Relaxed structures from a DFT study of the etch step *NH2 + *NH → *N + NH3(g) (NH3 forming from NH2 and a neighbouring NH; once the site has reacted with 3 HF) on bare GaN(10-10)

They can include metastable forms, forms that only their symmetry keeps from distorting, and reference structures, such as a clean host or a free molecule. Many lattices were held, and may come from another functional. Learned potentials proposed many of the starting structures, and made any amorphous part.

A slab (3 F, 48 Ga and 47 N atoms), relaxed in r2SCAN+rVV10 with the first 48 atoms held:
98
Lattice="10.8451 0 0 -4.9375 9.0948 0 0 0 22.5" pbc="T T F"
N 8.517 0.959 6
N 0.464 2.475 6
N 3.256 3.991 6
N 6.048 5.507 6
N -2.005 7.022 6
N 0.787 8.538 6
Ga 1.319 0.9 6.248
Ga 4.111 2.416 6.248
Ga 6.903 3.932 6.249
Ga -1.15 5.448 6.248
Ga 1.642 6.963 6.248
Ga 4.434 8.479 6.248
Ga 6.825 0.746 6.797
Ga -1.228 2.262 6.797
Ga 1.564 3.777 6.797
Ga 4.356 5.293 6.797
Ga -3.697 6.809 6.797
Ga -0.904 8.325 6.797
N 3.105 0.939 6.881
N 5.897 2.455 6.882
N -2.155 3.97 6.882
N 0.637 5.486 6.881
N 3.429 7.002 6.882
N -4.624 8.518 6.882
N 7.118 0.207 8.729
N -0.935 1.723 8.729
N 1.857 3.238 8.729
N 4.649 4.754 8.729
N -3.404 6.27 8.729
N -0.612 7.786 8.729
Ga -0.011 0.02 8.779
Ga 2.781 1.536 8.779
Ga 5.574 3.052 8.779
Ga -2.48 4.567 8.779
Ga 0.313 6.083 8.779
Ga 3.105 7.599 8.779
N 1.699 0.199 9.649
Ga 8.215 1.515 9.622
N 4.491 1.715 9.649
Ga 0.163 3.03 9.622
N 7.283 3.232 9.65
Ga 2.955 4.546 9.622
N -0.77 4.747 9.649
Ga 5.747 6.062 9.622
N 2.023 6.262 9.649
Ga -2.306 7.577 9.622
N 4.815 7.778 9.649
Ga 0.486 9.093 9.622
Ga 1.389 0.771 11.492
N 8.522 0.96 11.485
Ga 4.191 2.282 11.497
N 0.463 2.475 11.474
Ga 6.973 3.788 11.508
N 3.25 3.988 11.485
Ga -1.074 5.305 11.505
N 6.05 5.513 11.49
Ga 1.722 6.827 11.507
N -2.007 7.024 11.481
Ga 4.502 8.335 11.497
N 0.779 8.541 11.49
Ga 6.812 0.777 12.363
N 3.081 0.956 12.405
Ga -1.235 2.308 12.377
N 5.875 2.477 12.413
Ga 1.526 3.808 12.375
N 8.668 3.996 12.384
Ga 4.338 5.32 12.363
N 0.625 5.518 12.383
Ga -3.694 6.834 12.385
N 3.42 7.031 12.411
Ga -0.93 8.336 12.385
N -4.626 8.547 12.403
Ga 2.888 1.636 14.221
N -0.908 1.721 14.238
N 1.843 3.216 14.237
Ga 5.756 9.078 14.218
N 7.137 0.175 14.267
Ga 8.4 4.498 14.31
N 4.666 4.721 14.268
Ga 0.35 6.019 14.309
N -3.389 6.245 14.252
N -0.599 7.761 14.25
Ga 5.598 3.014 14.354
Ga 3.121 7.555 14.351
F 1.745 0.119 14.885
Ga 5.353 0.117 14.911
Ga 8.16 1.65 14.91
Ga 2.87 4.668 14.908
Ga 5.688 6.184 14.915
N 7.287 3.22 15.137
N -0.784 4.775 15.111
N 2.028 6.254 15.137
N 4.481 1.695 15.16
Ga 0.105 3.136 15.211
Ga -2.169 7.328 15.204
N 4.837 7.775 15.156
F 0.569 2.285 16.706
F -2.259 7.507 16.936

A slab (3 F, 48 Ga and 47 N atoms), relaxed in r2SCAN+rVV10 with the first 48 atoms held:
98
Lattice="10.8451 0 0 -4.9375 9.0948 0 0 0 22.5" pbc="T T F"
N 8.517 0.959 6
N 0.464 2.475 6
N 3.256 3.991 6
N 6.048 5.507 6
N -2.005 7.022 6
N 0.787 8.538 6
Ga 1.319 0.9 6.248
Ga 4.111 2.416 6.248
Ga 6.903 3.932 6.249
Ga -1.15 5.448 6.248
Ga 1.642 6.963 6.248
Ga 4.434 8.479 6.248
Ga 6.825 0.746 6.797
Ga -1.228 2.262 6.797
Ga 1.564 3.777 6.797
Ga 4.356 5.293 6.797
Ga -3.697 6.809 6.797
Ga -0.904 8.325 6.797
N 3.105 0.939 6.881
N 5.897 2.455 6.882
N -2.155 3.97 6.882
N 0.637 5.486 6.881
N 3.429 7.002 6.882
N -4.624 8.518 6.882
N 7.118 0.207 8.729
N -0.935 1.723 8.729
N 1.857 3.238 8.729
N 4.649 4.754 8.729
N -3.404 6.27 8.729
N -0.612 7.786 8.729
Ga -0.011 0.02 8.779
Ga 2.781 1.536 8.779
Ga 5.574 3.052 8.779
Ga -2.48 4.567 8.779
Ga 0.313 6.083 8.779
Ga 3.105 7.599 8.779
N 1.699 0.199 9.649
Ga 8.215 1.515 9.622
N 4.491 1.715 9.649
Ga 0.163 3.03 9.622
N 7.283 3.232 9.65
Ga 2.955 4.546 9.622
N -0.77 4.747 9.649
Ga 5.747 6.062 9.622
N 2.023 6.262 9.649
Ga -2.306 7.577 9.622
N 4.815 7.778 9.649
Ga 0.486 9.093 9.622
Ga 1.393 0.772 11.489
N 8.515 0.953 11.485
Ga 4.209 2.279 11.495
N 0.465 2.47 11.47
Ga 6.953 3.79 11.494
N 3.26 3.984 11.491
Ga -1.079 5.328 11.489
N 6.052 5.526 11.488
Ga 1.729 6.847 11.498
N -2.002 7.043 11.485
Ga 4.485 8.33 11.494
N 0.767 8.545 11.491
N 8.676 3.981 12.332
N 0.634 5.509 12.344
Ga 6.798 0.757 12.41
N 3.068 0.951 12.419
Ga -1.239 2.297 12.353
N 5.882 2.478 12.413
Ga 1.53 3.808 12.359
Ga 4.346 5.329 12.38
Ga -3.672 6.833 12.412
N 3.419 7.033 12.425
N -4.618 8.56 12.43
Ga -0.915 8.326 12.467
Ga 10.548 0.005 14.169
Ga 2.979 1.748 14.162
N 1.799 3.238 14.247
Ga 8.325 4.434 14.197
Ga 0.438 6.073 14.215
N 7.468 6.2 14.23
N 7.112 0.179 14.261
N -0.923 1.784 14.26
N 4.694 4.728 14.273
N -0.573 7.757 14.28
Ga 5.601 2.997 14.364
Ga 3.091 7.58 14.393
Ga 2.914 4.65 14.923
Ga 5.729 6.201 14.923
Ga 8.117 1.614 14.951
N -0.871 4.931 15.062
N 2.058 6.215 15.127
Ga 5.357 0.047 15.237
N 4.472 1.712 15.169
Ga 0.053 3.245 15.235
N 7.288 3.211 15.155
N 4.84 7.782 15.17
Ga -1.857 6.77 15.324
F 0.447 2.501 16.789
F -2.532 7.465 16.79
F 0.905 8.594 16.846
